Relaxed crystal structures

BaTiO3 (P63/mmc), relaxed in r2SCAN+rVV10:
{"group": "P6_3/mmc", "cell": {"a": 5.733, "c": 9.439}, "sites": [["Ba", "2a", 0, 0, 0], ["Ba", "2c", "1/3", "2/3", 0.25], ["Ti", "4f", "1/3", "2/3", 0.6113], ["O", "6g", 0.5, 0, 0], ["O", "6h", 0.8157, 0.6314, 0.25]]}

BaTiO3 (C2221), relaxed in r2SCAN+rVV10:
{"group": "C222_1", "cell": {"a": 5.758, "b": 9.926, "c": 9.453}, "sites": [["Ba", "4a", 0.0118, 0, 0], ["Ba", "4b", 0, 0.3336, 0.25], ["Ti", "8c", 0.0227, 0.334, 0.889], ["O", "4a", 0.4939, 0, 0], ["O", "4b", 0, 0.8135, 0.25], ["O", "8c", 0.2251, 0.4103, 0.7564], ["O", "8c", 0.2476, 0.2498, 0.0026]]}

SrTiO3 (R-3), relaxed in r2SCAN+rVV10:
{"group": "R-3", "cell": {"a": 5.365, "c": 15.751}, "sites": [["Sr", "6c", 0, 0, 0.3693], ["Ti", "6c", 0, 0, 0.1534], ["O", "18f", 0.326, 0.0808, 0.2395]]}

CaUO3 (Pnma), relaxed in r2SCAN+rVV10:
{"group": "Pnma", "cell": {"a": 6.051, "b": 8.437, "c": 5.778}, "sites": [["U", "4b", 0, 0, 0.5], ["Ca", "4c", 0.0522, 0.25, 0.9879], ["O", "4c", 0.4233, 0.25, 0.1345], ["O", "8d", 0.3106, 0.0717, 0.6899]]}
